Relaxed structures: I4/mmm In(110) on Cmcm ZrGe2(010)

5 cells of In(110) on 4 of ZrGe2(010), with [3-3-1] along [001]; the film is strained by +2.3% and +1.5% in the plane and −3.2% along its normal. The learned potential PET-MAD placed the film on the substrate, for up to three pairs of terminations. DFT then relaxed up to 6 Å on each side of the interface, with the rest of the substrate held and the rest of the film rigid, and the same atoms of each slab alone.

The interface (Ge32In25Zr16), relaxed in r2SCAN+rVV10:
73
Lattice="7.5247 0 0 0 7.62 0 0 0 38.4" pbc="T T F"
Ge 2.821 1.904 6.917
Ge 6.583 1.904 6.917
Ge 2.821 5.714 6.917
Ge 6.583 5.714 6.917
Zr 0.938 -0.001 7.594
Zr 4.7 -0.001 7.594
Zr 0.938 3.809 7.594
Zr 4.7 3.809 7.594
Ge 0.943 1.905 9.742
Ge 4.705 1.905 9.742
Ge 0.943 5.715 9.742
Ge 4.705 5.715 9.742
Ge 2.824 0 9.757
Ge 6.586 0 9.757
Ge 2.824 3.81 9.757
Ge 6.586 3.81 9.757
Zr 2.822 1.905 11.95
Zr 6.584 1.905 11.95
Zr 2.822 5.715 11.95
Zr 6.584 5.715 11.95
Ge 0.941 0 12.675
Ge 4.703 0 12.675
Ge 0.941 3.81 12.675
Ge 4.703 3.81 12.675
Ge 2.822 0 14.423
Ge 6.584 0 14.423
Ge 2.822 3.81 14.423
Ge 6.584 3.81 14.423
Zr 0.941 1.905 15.148
Zr 4.703 1.905 15.148
Zr 0.941 5.715 15.148
Zr 4.703 5.715 15.148
Ge 0.95 0.004 17.336
Ge 6.582 1.913 17.342
Ge 0.945 3.812 17.347
Ge 4.698 3.81 17.347
Ge 6.586 5.709 17.342
Ge 4.693 7.617 17.337
Ge 2.82 1.911 17.353
Ge 2.823 5.711 17.354
Zr 2.821 0.002 19.528
Zr 6.585 0.002 19.5
Zr 2.822 3.812 19.501
Zr 6.584 3.813 19.526
Ge 0.897 1.873 20.349
Ge 4.743 1.867 20.348
Ge 0.903 5.757 20.352
Ge 4.745 5.753 20.351
In 2.855 1.56 22.332
In 0.597 3.778 22.336
In 5.044 3.848 22.333
In 2.791 6.08 22.339
In 6.584 0.012 22.441
In 1.267 0.695 24.74
In 5.934 2.236 24.739
In 7.275 5.431 24.733
In 4.407 6.965 24.737
In 2.837 3.832 24.779
In 6.6 0.024 27.057
In 3.591 1.548 27.057
In 0.581 3.072 27.057
In 5.096 4.596 27.057
In 2.086 6.12 27.057
In 1.332 0.78 29.319
In 5.847 2.304 29.319
In 2.837 3.828 29.319
In 7.352 5.352 29.319
In 4.342 6.876 29.319
In 6.599 0.021 31.601
In 3.589 1.545 31.601
In 0.579 3.069 31.601
In 5.094 4.593 31.601
In 2.084 6.117 31.601

The strained slab of I4/mmm In(110) alone (In25), relaxed in r2SCAN+rVV10:
25
Lattice="7.5247 0 0 0 7.62 0 0 0 22.4" pbc="T T F"
In 6.586 0.043 6.48
In 3.577 1.562 6.489
In 0.561 3.085 6.491
In 5.062 4.598 6.486
In 2.059 6.126 6.475
In 1.323 0.79 8.867
In 5.836 2.32 8.878
In 2.817 3.846 8.88
In 7.329 5.374 8.862
In 4.327 6.889 8.857
In 6.596 0.035 11.204
In 3.586 1.559 11.204
In 0.576 3.083 11.204
In 5.091 4.607 11.204
In 2.081 6.131 11.204
In 1.328 0.79 13.467
In 5.843 2.314 13.467
In 2.833 3.838 13.467
In 7.347 5.362 13.467
In 4.338 6.886 13.467
In 6.594 0.032 15.749
In 3.585 1.556 15.749
In 0.575 3.079 15.749
In 5.09 4.604 15.749
In 2.08 6.127 15.749

The interface (Ge32In25Zr16), relaxed in r2SCAN+rVV10:
73
Lattice="7.5247 0 0 0 7.62 0 0 0 38.4" pbc="T T F"
Ge 2.824 0.004 7.024
Ge 6.586 0.004 7.024
Ge 0.939 1.903 7
Ge 4.702 1.903 7
Ge 2.824 3.814 7.024
Ge 6.586 3.814 7.024
Ge 0.939 5.713 7
Ge 4.702 5.713 7
Zr 2.82 1.9 9.312
Zr 6.582 1.9 9.312
Zr 2.82 5.71 9.312
Zr 6.582 5.71 9.312
Ge 0.939 3.805 9.801
Ge 4.701 3.805 9.801
Ge 0.939 7.615 9.801
Ge 4.701 7.615 9.801
Ge 2.822 0 11.653
Ge 6.584 0 11.653
Ge 2.822 3.81 11.653
Ge 6.584 3.81 11.653
Zr 0.941 1.905 12.378
Zr 4.703 1.905 12.378
Zr 0.941 5.715 12.378
Zr 4.703 5.715 12.378
Ge 0.941 0 14.557
Ge 4.703 0 14.557
Ge 2.822 1.905 14.567
Ge 6.584 1.905 14.567
Ge 0.941 3.81 14.557
Ge 4.703 3.81 14.557
Ge 2.822 5.715 14.567
Ge 6.584 5.715 14.567
Zr 6.581 0.054 16.75
Zr 6.588 3.754 16.747
Zr 2.822 3.859 16.734
Zr 2.821 7.575 16.733
Ge 0.87 5.718 17.501
Ge 4.772 5.714 17.498
Ge 1.029 1.906 17.625
Ge 4.618 1.907 17.622
Ge 2.82 5.724 19.193
Ge 6.591 1.906 19.33
Ge 6.595 5.717 19.611
Ge 2.831 1.908 19.814
Zr 0.962 3.832 19.8
Zr 4.682 3.832 19.783
Zr 0.976 7.605 19.801
Zr 4.695 7.6 19.785
In 2.91 5.604 21.974
In 4.517 1.637 22.319
In 1.161 2.156 22.344
In 6.309 4.146 22.334
In 6.842 7.29 22.325
In 2.289 0.144 24.372
In 3.488 3.324 24.605
In 0.698 4.966 24.585
In 5.146 6.246 24.662
In 6.64 1.842 24.754
In 4.359 1.074 27.01
In 1.349 2.598 27.01
In 5.864 4.122 27.01
In 2.854 5.646 27.01
In 7.369 7.17 27.01
In 2.1 0.306 29.273
In 6.615 1.83 29.273
In 3.605 3.354 29.273
In 0.595 4.878 29.273
In 5.11 6.402 29.273
In 4.357 1.071 31.555
In 1.347 2.595 31.555
In 5.862 4.119 31.555
In 2.852 5.643 31.555
In 7.367 7.167 31.555

The interface (Ge32In25Zr16), relaxed in r2SCAN+rVV10:
73
Lattice="7.5247 0 0 0 7.62 0 0 0 38.4" pbc="T T F"
Ge 0.941 1.902 7.13
Ge 4.703 1.902 7.13
Ge 0.941 5.712 7.13
Ge 4.703 5.712 7.13
Zr 2.82 3.808 7.226
Zr 6.582 3.808 7.226
Zr 2.82 7.618 7.226
Zr 6.582 7.618 7.226
Ge 2.82 1.903 9.252
Ge 6.582 1.903 9.252
Ge 2.82 5.713 9.252
Ge 6.582 5.713 9.252
Zr 0.94 3.807 10.055
Zr 4.702 3.807 10.055
Zr 0.94 7.617 10.055
Zr 4.702 7.617 10.055
Ge 2.822 0 12.217
Ge 6.584 0 12.217
Ge 0.941 1.905 12.207
Ge 4.703 1.905 12.207
Ge 2.822 3.81 12.217
Ge 6.584 3.81 12.217
Ge 0.941 5.715 12.207
Ge 4.703 5.715 12.207
Zr 2.822 1.905 14.396
Zr 6.584 1.905 14.396
Zr 2.822 5.715 14.396
Zr 6.584 5.715 14.396
Ge 0.941 0 15.121
Ge 4.703 0 15.121
Ge 0.941 3.81 15.121
Ge 4.703 3.81 15.121
Ge 2.826 3.817 16.88
Ge 6.587 3.819 16.87
Ge 2.827 7.619 16.884
Ge 6.583 7.615 16.869
Zr 0.955 1.899 17.533
Zr 4.71 1.925 17.538
Zr 0.947 5.708 17.567
Zr 4.694 5.718 17.584
Ge 0.894 3.794 19.687
Ge 4.702 3.79 19.75
Ge 0.955 0.008 19.787
Ge 4.712 0.028 19.797
Ge 2.838 1.883 19.768
Ge 6.586 1.9 19.819
Ge 6.596 5.699 19.832
Ge 2.817 5.714 19.863
In 2.548 3.764 22.073
In 5.661 2.52 22.349
In 1.208 0.698 22.431
In 4.062 6.894 22.387
In 7.059 5.395 22.49
In 6.374 0.131 24.497
In 3.455 1.622 24.491
In 0.414 3.049 24.52
In 4.819 4.685 24.583
In 1.833 6.059 24.588
In 1.117 0.809 26.84
In 5.632 2.333 26.84
In 2.622 3.857 26.84
In 7.137 5.381 26.84
In 4.127 6.905 26.84
In 6.383 0.041 29.102
In 3.373 1.565 29.102
In 0.363 3.089 29.102
In 4.878 4.613 29.102
In 1.868 6.137 29.102
In 1.115 0.806 31.384
In 5.63 2.33 31.384
In 2.62 3.854 31.384
In 7.135 5.378 31.384
In 4.125 6.902 31.384
